Relaxed structures: P63/mmc AuSn(10-10) on Pm-3m BaSnO3(110)

1 cell of AuSn(10-10) on 1 of BaSnO3(110), with [1-210] along [001]; the film is strained by +4.4% and −4.9% in the plane and +1.0% along its normal. The learned potential PET-MAD placed the film on the substrate, for up to three pairs of terminations. DFT then relaxed up to 6 Å on each side of the interface, with the rest of the substrate held and the rest of the film rigid, and the same atoms of each slab alone.

The interface (8 Au, 7 Ba, 21 O and 15 Sn atoms), relaxed in r2SCAN+rVV10:
51
Lattice="4.1233 0 0 0 5.8312 0 0 0 50.4" pbc="T T F"
O 2.063 4.471 7.487
Ba 0.001 5.684 8.495
O 0.001 2.621 8.639
Sn 2.063 2.974 8.736
O 2.062 1.304 9.934
O 2.058 4.23 10.307
O 4.123 0.017 11.566
Ba 4.121 2.889 11.617
Sn 2.061 5.826 11.57
O 2.062 1.458 13.039
O 2.062 4.373 13.039
Ba 0 0 14.497
O 0 2.916 14.497
Sn 2.062 2.916 14.497
O 2.062 1.458 15.955
O 2.062 4.373 15.955
O 0 0 17.412
Sn 2.062 0 17.412
Ba 0 2.916 17.412
O 2.062 1.458 18.87
O 2.062 4.373 18.87
Ba 0 0 20.328
O 0 2.916 20.328
Sn 2.062 2.916 20.328
O 2.062 1.458 21.786
O 2.062 4.373 21.786
Ba 0 2.892 23.236
Sn 2.062 5.821 23.241
O 0 5.821 23.273
O 2.062 4.317 24.66
O 2.062 1.382 24.771
Ba 0 0.014 26.16
Sn 2.062 2.983 26.183
O 0 2.756 26.288
O 2.062 4.663 27.43
Sn 2.062 4.495 29.455
Au 0 0.166 30.481
Au 0 2.986 30.503
Sn 2.062 1.57 31.77
Sn 0.001 4.492 32.987
Au 2.063 0.128 34.246
Au 2.063 3.022 34.24
Sn 0.001 1.573 35.544
Sn 2.063 4.489 36.689
Au 0.001 0.115 38.012
Au 0.002 3.03 38.012
Sn 2.065 1.573 39.267
Sn 0.005 4.489 40.493
Au 2.067 0.094 41.702
Au 2.066 3.051 41.703
Sn 0.007 1.574 42.936

The strained slab of P63/mmc AuSn(10-10) alone (8 Au and 8 Sn atoms), relaxed in r2SCAN+rVV10:
16
Lattice="4.1233 0 0 0 5.8312 0 0 0 26.88" pbc="T T F"
Sn 2.063 4.486 6.656
Au 0.001 0.129 7.88
Au 0.002 3.014 7.883
Sn 2.063 1.57 9.062
Sn 0.003 4.487 10.309
Au 2.064 0.133 11.554
Au 2.065 3.01 11.554
Sn 0.003 1.571 12.852
Sn 2.065 4.488 13.997
Au 0.003 0.113 15.32
Au 0.004 3.029 15.32
Sn 2.067 1.572 16.575
Sn 0.007 4.488 17.801
Au 2.069 0.093 19.01
Au 2.068 3.05 19.011
Sn 0.009 1.572 20.244
